Relaxed structures from a DFT study of these cases:
- an O vacancy with added 2 H near the interface of amorphous HfO2 on amorphous InGaZnO4
- an O vacancy near the interface of amorphous HfO2 on amorphous InGaZnO4

They can include metastable forms and reference structures, such as a clean host or a free molecule. Learned potentials proposed many of the starting structures, and made any amorphous part.

A periodic cell (Ga20H2Hf40In20O159Zn20, charge +2), relaxed in r2SCAN:
261
Lattice="11 0 0 0 11 0 0 0 26.3517" pbc="T T T"
O 7.832 1.068 0.049
O 6.019 8.419 0.114
In 1.695 9.339 0.23
O 5.16 0.096 0.449
O 4.346 5.716 0.427
Ga 0.844 4.349 0.718
O 3.407 8.286 0.662
In 9.498 2.179 0.878
O 10.362 5.616 0.881
Zn 5.218 2.032 0.985
O 0.192 7.979 1.126
O 7.612 9.797 1.536
Zn 6.952 7.52 1.599
O 7.159 5.452 1.672
In 4.83 9.58 1.816
In 1.875 1.064 1.908
In 9.681 9.571 1.871
O 0.733 10.311 1.859
O 0.731 2.851 1.977
O 1.816 5.367 2.011
Zn 7.249 0.611 2.08
O 3.649 2.183 2.205
Ga 8.975 5.527 2.22
In 3.61 6.613 2.183
O 6.601 2.439 2.342
O 8.76 7.467 2.31
Ga 0.636 6.793 2.488
O 9.212 3.686 2.62
O 9.236 0.891 2.652
Zn 6.158 4.223 2.845
O 5.319 7.754 2.788
O 3.205 10.475 2.823
Zn 2.958 3.805 2.921
O 1.986 7.832 3.151
O 5.84 10.87 3.411
O 4.516 4.915 3.493
O 10.439 5.945 3.647
Ga 1.645 9.631 3.576
Zn 4.235 0.973 3.713
Zn 8.161 2.455 3.819
In 0.096 3.865 3.774
O 10.302 9.291 3.936
O 1.238 0.612 4.101
O 7.614 5.96 4.519
In 9.086 7.599 4.522
In 10.204 0.376 4.588
O 1.987 3.973 4.615
In 5.745 7.103 4.729
Ga 6.826 10.335 4.842
O 3.654 6.765 5.043
O 7.234 8.596 4.999
O 6.814 3.193 5.055
O 8.189 0.598 5.237
O 10.178 2.636 5.159
O 3.76 1.761 5.422
O 2.127 9.445 5.443
In 3.616 4.747 5.627
Ga 7.255 4.764 5.866
In 2.06 0.592 6.086
Zn 5.492 2.09 6.058
Ga 3.014 8.012 6.171
O 5.992 0.046 6.35
O 5.608 5.484 6.382
O 9.916 7.514 6.472
O 0.007 10.736 6.495
O 4.76 8.435 6.789
Zn 0.383 8.8 6.75
Ga 10.639 3.052 6.895
Ga 7.805 0.906 7.077
O 8.377 4.864 7.327
O 0.13 4.757 7.38
O 1.816 7.472 7.438
Ga 9.801 6.066 7.55
Ga 4.918 10.109 7.521
O 1.028 1.932 7.571
O 9.25 2.11 7.745
O 6.523 2.172 7.724
O 3.194 4.416 7.73
Zn 5.626 6.931 7.719
O 3.206 10.78 7.776
O 8.554 10.552 8.08
Zn 1.713 5.701 8.189
In 10.476 0.394 8.443
Zn 2.311 2.755 8.676
O 7.278 7.218 8.674
O 0.651 9.554 8.845
In 7.821 3.446 8.854
O 5.855 10.344 9.069
O 4.613 6.389 9.298
O 10.449 6.644 9.288
In 7.682 9.134 9.253
Ga 2.425 10.024 9.287
Zn 5.651 1.342 9.426
Ga 4.359 4.514 9.355
O 4.076 2.641 9.489
Ga 0.004 8.297 10.041
O 3.72 8.901 9.983
O 9.379 3.973 10.105
O 6.218 4.426 10.072
O 2.39 5.578 10.164
O 7.35 1.94 10.308
O 2.062 0.32 10.49
O 10.095 0.837 10.486
In 6.426 6.582 10.549
O 1.533 2.952 10.602
Ga 3.26 7.194 10.604
O 9.376 8.941 10.602
Ga 9.805 5.639 10.715
O 6.603 8.742 11.103
Ga 5.035 9.828 11.063
O 5.075 0.669 11.229
O 1.46 8.014 11.176
In 10.564 2.767 11.285
In 3.33 1.766 11.424
In 8.217 0.547 11.538
O 8.315 6.317 11.511
Ga 1.913 4.489 11.625
Zn 0.627 0.067 11.69
Zn 6.631 3.17 11.741
O 3.73 3.926 11.912
O 0.033 4.957 11.914
O 4.65 6.733 11.928
In 8.791 8.358 12.596
O 4.419 9.416 12.775
Ga 4.579 5.177 12.912
O -0.001 9.742 12.864
O 10.799 1.55 12.968
O 7.431 1.876 12.983
Ga 1.042 8.215 13.049
O 6.307 4.495 13.191
O 8.262 10.318 13.155
O 2.627 0.992 13.261
O 10.476 7.176 13.287
Zn 7.972 5.587 13.353
O 1.491 3.842 13.47
O 2.063 6.529 13.469
Zn 5.665 8.171 13.457
O 7.349 7.388 13.779
H 9.219 4.691 13.939
Hf 0.374 5.5 14.085
Zn 3.395 10.311 14.071
Zn 10.003 10.923 14.054
Hf 1.339 2.055 14.351
O 4.347 5.426 14.728
O 1.94 8.74 14.679
Hf 7.176 1.281 14.844
O 5.281 2.32 15.129
Hf 3.075 7.026 15.278
O 4.77 8.139 15.27
H 7.351 6.618 15.413
O 0.65 0.293 15.481
O 8.912 0.614 15.545
O 7.674 3.145 15.541
Hf 5.863 4.211 15.456
O 10.742 2.939 15.559
O 5.932 10.916 15.743
O 10.262 5.987 15.787
O 2.661 2.514 15.858
O 1.716 5.494 15.892
O 7.275 5.769 15.923
O 3.293 10.631 15.987
Hf 9.177 4.373 16.234
Hf 4.329 1.254 16.571
Hf 1.372 9.682 16.608
Hf 5.763 9.127 16.747
Hf 10.34 1.288 16.826
O 7.553 8.406 16.759
O 2.409 7.804 17.097
O 10.798 8.274 17.072
Hf 1.83 3.502 17.426
O 5.417 4.345 17.357
Hf 0.597 6.439 17.436
O 10.88 4.297 17.601
O 5.101 7.454 17.904
O 10.374 10.59 17.886
O 5.724 1.511 18.017
O 8.309 4.675 17.966
Hf 9.016 8.85 18.097
O 0.934 1.883 18.215
Hf 6.647 6.124 18.197
O 9.216 2.069 18.282
O 3.366 2.395 18.312
O 2.219 10.278 18.273
O 5.015 9.965 18.517
O 2.111 5.247 18.564
O 7.889 10.461 18.666
Hf 3.497 8.514 19.019
O 8.066 7.253 19.089
Hf 5.157 3.246 19.168
Hf 9.776 3.873 19.314
O 10.545 6.114 19.256
O 1.59 7.813 19.648
Hf 9.499 0.488 19.688
Hf 2.467 0.825 19.667
O 5.778 5.292 19.736
Hf 6.214 0.273 19.777
O 9.902 8.87 19.994
O 6.77 2.512 20.154
O 4.456 1.281 20.352
Hf 1.337 5.814 20.387
O 0.418 0.221 20.526
O 8.566 4.858 20.529
O 0.432 4.023 20.636
O 4.189 7.61 20.649
O 2.912 9.964 20.578
O 9.612 2.289 20.75
O 4.091 3.844 20.799
Hf 9.2 6.794 20.861
O 8.011 0.257 21.015
Hf 0.707 9.154 21.028
O 2.181 2.005 21.331
O 5.907 9.934 21.427
Hf 4.612 5.728 21.626
Hf 7.486 3.561 21.727
O 0.107 7.039 21.719
O 7.82 7.853 21.832
Hf 0.309 2.271 21.882
O 2.49 5.956 21.997
Hf 4.057 2.348 22.313
O 6.462 5.21 22.295
Hf 4.109 9.237 22.261
Hf 7.82 9.797 22.418
O 10.018 9.578 22.542
O 2.013 8.715 22.57
O 3.964 0.236 22.823
O 6.096 2.438 22.849
O 8.92 5.683 22.853
O 5.027 7.405 23.079
O 8.654 2.922 23.249
O 4.093 4.308 23.212
O 0.548 0.84 23.426
O 0.362 3.436 23.499
Hf 1.479 6.994 23.469
Hf 7.218 6.73 23.552
O 8.471 0.118 24.022
O 7.209 8.764 24.121
O 3.2 2.128 24.269
Hf 9.638 4.452 24.343
Hf 10.351 10.429 24.37
O 6.078 0.308 24.537
O 3.908 9.283 24.494
Hf 7.247 2.014 24.572
O 0.049 6.043 24.594
O 2.905 6.373 24.704
Hf 4.081 0.26 24.858
O 5.851 5.86 24.873
O 0.575 8.642 24.877
Hf 1.156 2.078 24.994
Hf 3.965 4.362 25.183
O 8.451 6.345 25.267
Hf 4.545 7.441 25.311
O 8.194 3.614 25.608
O 5.52 3.055 25.698
Hf 7.234 10.044 25.794
O 10.754 0.812 25.903
O 10.706 3.359 25.911
Hf 10.117 7.287 25.878
O 9.265 9.258 25.902
O 2.223 3.699 26.002
O 2.344 0.411 26.106
Zn 6.844 4.876 26.22

A periodic cell (Ga20H2Hf40In20O159Zn20, charge +4), relaxed in r2SCAN:
261
Lattice="11 0 0 0 11 0 0 0 26.3517" pbc="T T T"
O 7.896 1.063 0.011
O 6.108 8.424 0.095
In 1.756 9.37 0.267
O 5.223 0.092 0.452
O 4.425 5.746 0.475
Ga 0.9 4.407 0.742
O 3.477 8.32 0.704
In 9.468 2.252 0.905
O 10.392 5.649 0.886
Zn 5.285 2.04 1.005
O 0.254 8.023 1.146
O 7.654 9.829 1.547
Zn 7.038 7.591 1.629
O 7.223 5.505 1.742
In 1.923 1.107 1.947
In 4.869 9.628 1.864
In 9.732 9.646 1.892
O 0.783 10.358 1.87
O 0.883 2.948 2.038
O 1.882 5.462 1.985
Zn 7.307 0.627 2.122
O 3.728 2.2 2.203
O 6.731 2.472 2.292
Ga 9.042 5.578 2.26
In 3.688 6.65 2.254
O 8.848 7.534 2.32
Ga 0.707 6.851 2.515
O 9.297 0.906 2.648
O 9.288 3.724 2.645
O 5.409 7.811 2.795
Zn 2.953 3.82 2.866
Zn 6.231 4.223 2.877
O 3.241 10.521 2.851
O 2.04 7.891 3.192
O 4.555 4.899 3.448
O 5.884 10.922 3.436
Ga 1.657 9.685 3.591
Zn 4.273 1.016 3.735
O 10.502 5.998 3.659
In 0.152 3.918 3.815
Zn 8.239 2.509 3.866
O 10.405 9.349 3.957
O 1.266 0.694 4.104
In 9.188 7.662 4.545
In 10.244 0.431 4.614
O 2.047 4.058 4.601
O 7.721 6.038 4.559
In 5.879 7.205 4.741
Ga 6.881 10.415 4.869
O 6.831 3.293 5.017
O 3.787 6.845 4.958
O 7.348 8.692 5.016
O 10.183 2.687 5.166
O 8.228 0.698 5.252
O 3.807 1.831 5.423
O 2.188 9.54 5.442
In 3.748 4.801 5.505
Ga 7.324 4.829 5.885
In 2.097 0.671 6.072
Zn 5.537 2.174 6.053
Ga 3.098 8.082 6.076
O 6.043 0.132 6.369
O 5.688 5.575 6.379
O 9.97 7.577 6.51
O 0.039 10.796 6.514
O 4.821 8.539 6.747
Zn 0.45 8.861 6.732
Ga 10.651 3.1 6.899
Ga 7.825 0.989 7.102
O 0.165 4.811 7.313
O 1.895 7.523 7.326
O 8.445 4.875 7.35
O 1.062 1.991 7.536
Ga 4.939 10.2 7.517
O 3.321 4.428 7.579
Ga 9.829 6.117 7.568
O 6.544 2.269 7.735
Zn 5.731 7.063 7.681
O 9.286 2.17 7.79
O 3.245 10.913 7.789
Zn 1.796 5.723 7.917
O 8.566 10.652 8.126
In 10.511 0.445 8.472
Zn 2.394 2.8 8.564
O 7.377 7.236 8.645
O 0.682 9.563 8.816
In 7.878 3.502 8.906
Ga 4.495 4.635 9.112
O 5.873 10.437 9.074
O 4.693 6.509 9.226
In 7.704 9.162 9.205
Ga 2.426 10.101 9.247
O 10.488 6.581 9.316
Zn 5.601 1.458 9.419
O 4.056 2.823 9.555
O 2.464 5.669 9.864
O 3.711 8.974 9.925
O 6.24 4.516 9.976
Ga 0.038 8.267 9.976
O 9.376 3.903 10.305
O 7.249 2.066 10.353
O 2.009 0.352 10.481
O 10.088 0.876 10.535
O 1.423 2.955 10.464
Ga 3.321 7.248 10.492
O 9.42 8.956 10.497
In 6.485 6.597 10.566
Ga 9.786 5.611 10.755
O 6.574 8.754 11.021
Ga 5.047 9.893 10.969
Ga 1.827 4.61 11.148
O 1.475 7.928 11.137
O 4.987 0.739 11.196
In 8.16 0.626 11.441
In 3.234 1.836 11.392
In 10.597 2.721 11.505
O 8.361 6.374 11.522
Zn 0.594 0.04 11.687
Zn 6.583 3.218 11.833
O 0.168 4.976 11.918
O 4.612 6.712 11.862
O 3.222 3.97 12.19
In 8.791 8.296 12.422
O 4.364 9.473 12.685
O 10.955 9.627 12.737
Ga 4.328 5.242 12.923
O 7.436 1.877 13.032
Ga 1.065 8.164 12.991
O 8.138 10.299 12.95
O 2.579 1.047 13.223
O 10.788 1.437 13.156
O 5.877 4.29 13.226
H 2.217 3.671 13.443
O 2.206 6.496 13.39
O 10.488 7.163 13.458
Zn 5.561 8.294 13.451
O 7.278 7.668 13.668
O 1.341 3.584 13.901
Zn 9.852 10.699 13.912
H 8.905 4.874 14.025
Hf 0.502 5.513 14.022
Zn 3.352 10.353 13.963
O 9.688 4.636 14.541
O 1.966 8.752 14.594
Hf 7.025 0.908 14.701
Hf 1.367 1.601 14.711
O 4.134 5.391 14.822
Zn 7.62 6.861 15.234
O 5.385 2.18 15.296
Hf 3.064 7.122 15.27
Hf 5.625 4.15 15.39
O 4.83 8.072 15.353
O 8.497 10.746 15.466
O 0.165 10.982 15.503
O 7.412 5.006 15.596
O 5.605 10.714 15.659
O 2.764 10.966 15.745
O 8.122 2.24 15.806
O 1.319 5.956 15.83
O 2.68 2.532 16.008
O 10.955 2.489 16.095
Hf 9.041 3.919 16.429
Hf 9.634 0.964 16.577
Hf 1.3 9.643 16.59
Hf 4.266 1.111 16.697
O 7.541 7.784 16.872
Hf 5.853 9.106 16.952
O 2.455 7.913 17.122
O 10.68 8.197 17.16
O 5.412 4.366 17.401
O 10.793 4.562 17.439
Hf 1.552 3.273 17.558
Hf 0.763 6.559 17.745
O 5.739 1.497 18.048
O 8.261 4.755 18.029
O 9.847 10.62 18.032
O 5.12 7.538 18.086
O 4.504 10.146 18.13
O 9.253 2.263 18.2
Hf 6.633 6.071 18.344
Hf 8.889 8.71 18.287
O 1.81 10.455 18.256
O 3.277 2.236 18.369
O 7.191 9.936 18.351
O 2.06 5.054 18.591
O 0.738 2.099 18.927
Hf 3.473 8.518 19.064
Hf 5.087 3.224 19.2
O 8.004 7.184 19.322
Hf 9.865 4.009 19.379
O 10.584 6.046 19.407
O 1.614 7.642 19.528
Hf 6.266 0.342 19.748
Hf 9.827 0.803 19.682
Hf 2.456 0.835 19.786
O 5.755 5.249 19.855
O 9.977 8.671 20.013
O 6.755 2.481 20.165
O 4.482 1.272 20.391
Hf 1.464 5.748 20.538
O 2.917 9.925 20.528
O 8.201 0.087 20.603
O 8.578 4.861 20.58
O 0.451 0.185 20.691
O 4.204 7.622 20.693
O 4.038 3.847 20.836
O 0.423 4.114 20.848
O 9.582 2.434 20.868
Hf 9.267 6.755 21.017
Hf 0.656 9.129 21.143
O 5.985 10.02 21.4
O 2.202 2.006 21.453
Hf 7.525 3.537 21.747
Hf 4.686 5.722 21.721
O 0.238 7.023 21.79
O 7.876 7.896 21.874
Hf 0.346 2.357 22.011
O 2.588 5.975 22.119
Hf 4.153 9.228 22.291
Hf 4.096 2.346 22.366
O 6.554 5.217 22.355
Hf 7.876 9.842 22.355
O 10.124 9.555 22.539
O 2.085 8.729 22.577
O 4.003 0.215 22.834
O 6.147 2.418 22.841
O 9.013 5.779 22.916
O 5.109 7.432 23.102
O 8.665 3.026 23.335
O 4.186 4.302 23.264
O 0.584 0.887 23.488
O 0.417 3.491 23.604
Hf 7.269 6.786 23.602
Hf 1.542 7.041 23.575
O 8.544 0.186 23.888
O 7.287 8.847 24.083
O 3.249 2.115 24.297
Hf 10.369 10.484 24.408
O 6.124 0.343 24.544
Hf 9.678 4.503 24.451
O 3.948 9.277 24.512
Hf 7.251 2.076 24.631
O 0.104 6.082 24.662
O 2.971 6.374 24.764
Hf 4.127 0.259 24.88
O 5.906 5.883 24.906
O 0.634 8.677 24.901
Hf 1.215 2.081 25.078
Hf 4.029 4.394 25.241
O 8.49 6.371 25.314
Hf 4.601 7.458 25.382
O 5.578 3.058 25.703
O 8.248 3.643 25.725
Hf 7.256 10.072 25.801
O 10.786 0.821 25.941
Hf 10.16 7.342 25.925
O 9.297 9.306 25.896
O 10.759 3.369 25.979
O 2.284 3.724 26.032
O 2.397 0.435 26.134
Zn 6.918 4.967 26.284

A periodic cell (Ga20H2Hf40In20O159Zn20, charge +4), relaxed in r2SCAN:
261
Lattice="11 0 0 0 11 0 0 0 26.3517" pbc="T T T"
O 7.891 1.052 0.001
O 6.107 8.415 0.086
In 1.748 9.363 0.261
O 5.215 0.092 0.45
O 4.426 5.738 0.471
Ga 0.903 4.403 0.733
O 3.472 8.315 0.7
In 9.466 2.244 0.89
O 10.392 5.648 0.895
Zn 5.277 2.038 1.003
O 0.24 8.024 1.145
O 7.649 9.823 1.538
Zn 7.035 7.598 1.63
O 7.222 5.506 1.744
In 1.922 1.109 1.94
In 4.859 9.63 1.861
In 9.729 9.647 1.887
O 0.78 10.359 1.865
O 0.883 2.951 2.034
O 1.878 5.464 1.981
Zn 7.301 0.625 2.108
O 3.724 2.207 2.205
In 3.681 6.652 2.243
O 6.72 2.475 2.296
Ga 9.04 5.58 2.268
O 8.839 7.536 2.336
Ga 0.699 6.851 2.513
O 9.293 0.9 2.63
O 9.281 3.721 2.643
O 5.403 7.814 2.791
Zn 2.948 3.824 2.876
Zn 6.211 4.231 2.869
O 3.234 10.526 2.85
O 2.028 7.896 3.194
O 5.878 10.928 3.431
O 4.542 4.916 3.456
Ga 1.646 9.695 3.588
Zn 4.266 1.019 3.737
O 10.496 6 3.665
In 0.145 3.92 3.806
Zn 8.209 2.525 3.854
O 10.396 9.365 3.96
O 1.254 0.713 4.097
In 9.177 7.679 4.549
In 10.232 0.451 4.604
O 2.036 4.071 4.608
O 7.713 6.057 4.586
In 5.875 7.22 4.739
Ga 6.865 10.44 4.877
O 6.817 3.321 5.022
O 3.785 6.875 4.968
O 7.333 8.716 5.027
O 8.208 0.741 5.231
O 10.182 2.706 5.174
O 3.793 1.839 5.421
O 2.181 9.573 5.438
In 3.725 4.833 5.516
Ga 7.306 4.846 5.911
In 2.079 0.698 6.072
Zn 5.512 2.212 6.062
Ga 3.08 8.113 6.073
O 6.023 0.167 6.371
O 5.666 5.59 6.392
O 9.947 7.614 6.519
O 0.028 10.826 6.513
Zn 0.436 8.894 6.737
O 4.789 8.577 6.77
Ga 10.657 3.138 6.897
Ga 7.814 1.065 7.077
O 0.149 4.847 7.34
O 1.867 7.553 7.31
O 8.421 4.919 7.386
O 1.052 2.021 7.543
Ga 4.904 10.247 7.518
O 3.3 4.472 7.597
Ga 9.814 6.154 7.574
O 6.542 2.328 7.729
Zn 5.668 7.08 7.682
O 9.284 2.228 7.798
O 3.214 10.953 7.816
Zn 1.783 5.767 7.944
O 8.552 10.713 8.07
In 10.495 0.482 8.467
Zn 2.367 2.845 8.577
O 7.319 7.288 8.638
O 0.675 9.596 8.832
In 7.912 3.528 8.941
Ga 4.497 4.627 9.129
In 7.658 9.23 9.116
O 5.843 10.469 9.079
O 4.667 6.506 9.254
O 10.416 6.635 9.332
Ga 2.409 10.153 9.292
Zn 5.574 1.49 9.42
O 4.043 2.826 9.525
O 2.377 5.767 9.88
O 6.254 4.553 9.987
Ga 10.995 8.309 9.982
O 3.697 9.008 9.956
O 7.205 2.111 10.34
O 9.376 9.087 10.411
O 10.1 0.957 10.518
O 1.402 3.031 10.486
O 9.335 3.928 10.476
In 6.468 6.626 10.547
Ga 3.308 7.28 10.504
O 1.95 0.361 10.56
Ga 9.766 5.665 10.799
O 6.593 8.8 11.017
Ga 5.037 9.944 10.998
O 4.94 0.781 11.194
Ga 1.828 4.678 11.198
O 1.423 7.989 11.173
In 3.193 1.879 11.441
In 8.224 0.806 11.479
O 8.355 6.493 11.549
In 10.667 2.764 11.624
Zn 0.472 10.941 11.674
Zn 6.602 3.318 11.825
O 0.19 5.232 11.947
O 4.618 6.779 11.896
O 3.347 4.027 12.012
In 8.518 8.515 12.252
O 4.383 9.505 12.704
O 10.777 9.463 12.718
Ga 4.322 5.258 12.912
Ga 1.068 8.117 13.021
O 8.006 10.471 12.977
O 10.684 1.271 13.119
O 7.473 2.032 13.053
O 5.925 4.403 13.222
O 2.593 0.972 13.262
O 2.207 6.473 13.398
O 1.117 3.42 13.541
Zn 5.499 8.236 13.455
O 7.295 7.843 13.737
O 10.579 7.131 13.888
H 9.002 5.018 14.035
Zn 3.377 10.333 14.021
Zn 9.852 10.594 13.967
Hf 0.684 5.25 14.075
Hf 7.092 0.872 14.64
Hf 1.304 1.704 14.57
O 9.737 4.677 14.56
O 1.958 8.727 14.59
O 4.139 5.372 14.816
H 10.458 7.551 14.756
O 5.403 2.164 15.207
Zn 7.587 6.821 15.179
Hf 5.649 4.131 15.345
Hf 3.091 7.101 15.288
O 4.844 8.05 15.358
O 0.277 0.01 15.497
O 8.569 10.701 15.461
O 7.436 4.99 15.58
O 5.708 10.715 15.7
O 8.154 2.189 15.799
O 2.639 2.491 15.923
O 1.464 5.761 15.875
O 2.962 10.769 15.886
O 10.921 2.525 16.041
Hf 9.057 3.886 16.399
Hf 9.696 0.938 16.569
Hf 4.319 1.13 16.635
Hf 1.361 9.647 16.605
O 7.551 7.734 16.845
O 10.691 8.088 17.049
Hf 5.905 9.084 16.97
O 2.467 7.867 17.115
O 5.427 4.335 17.364
Hf 1.576 3.245 17.527
O 10.799 4.522 17.451
Hf 0.801 6.498 17.749
O 5.762 1.487 18.015
O 8.266 4.683 18.022
O 9.977 10.551 17.988
O 5.135 7.499 18.068
O 9.273 2.182 18.201
Hf 8.943 8.65 18.236
O 3.305 2.207 18.305
Hf 6.651 6.029 18.316
O 7.296 9.91 18.295
O 4.671 10.106 18.308
O 1.901 10.341 18.312
O 2.079 4.997 18.605
O 0.785 2.027 18.856
Hf 3.499 8.49 19.078
Hf 5.101 3.197 19.178
O 8.039 7.14 19.285
Hf 9.866 3.955 19.368
O 10.601 6.006 19.4
O 1.633 7.586 19.517
Hf 6.228 0.268 19.692
Hf 9.811 0.719 19.667
Hf 2.477 0.804 19.764
O 5.774 5.215 19.833
O 10.008 8.643 19.976
O 6.751 2.447 20.148
O 4.479 1.251 20.363
Hf 1.467 5.699 20.54
O 8.18 0.029 20.573
O 8.601 4.821 20.584
O 2.92 9.891 20.562
O 0.458 0.158 20.677
O 4.211 7.584 20.694
O 9.601 2.365 20.84
O 4.046 3.825 20.821
O 0.43 4.055 20.826
Hf 9.276 6.727 21.001
Hf 0.676 9.101 21.134
O 2.208 1.974 21.429
O 5.973 9.986 21.389
Hf 7.504 3.507 21.725
Hf 4.688 5.694 21.71
O 0.243 6.992 21.78
O 7.879 7.873 21.848
Hf 0.348 2.298 21.989
O 2.589 5.942 22.12
O 6.556 5.197 22.341
Hf 4.152 9.214 22.296
Hf 7.866 9.818 22.336
Hf 4.092 2.325 22.354
O 10.13 9.533 22.517
O 2.083 8.698 22.587
O 4.01 0.201 22.83
O 6.136 2.395 22.832
O 9.017 5.772 22.911
O 5.109 7.41 23.102
O 8.651 3.007 23.31
O 4.189 4.28 23.257
O 0.598 0.85 23.479
O 0.4 3.45 23.584
Hf 7.268 6.769 23.588
Hf 1.541 7.01 23.57
O 8.542 0.163 23.87
O 7.286 8.825 24.068
O 3.238 2.097 24.282
Hf 9.678 4.476 24.423
Hf 10.366 10.46 24.39
O 6.124 0.322 24.538
O 3.948 9.267 24.512
Hf 7.242 2.061 24.619
O 0.103 6.053 24.662
O 2.973 6.357 24.761
Hf 4.125 0.25 24.878
O 5.907 5.864 24.9
O 0.629 8.652 24.897
Hf 1.21 2.068 25.065
Hf 4.036 4.382 25.236
O 8.484 6.359 25.31
Hf 4.602 7.445 25.375
O 5.57 3.031 25.689
O 8.247 3.629 25.706
Hf 7.259 10.055 25.788
O 10.776 0.81 25.921
Hf 10.159 7.324 25.918
O 9.294 9.289 25.885
O 10.76 3.366 25.973
O 2.284 3.712 26.022
O 2.393 0.427 26.132
Zn 6.95 4.982 26.275
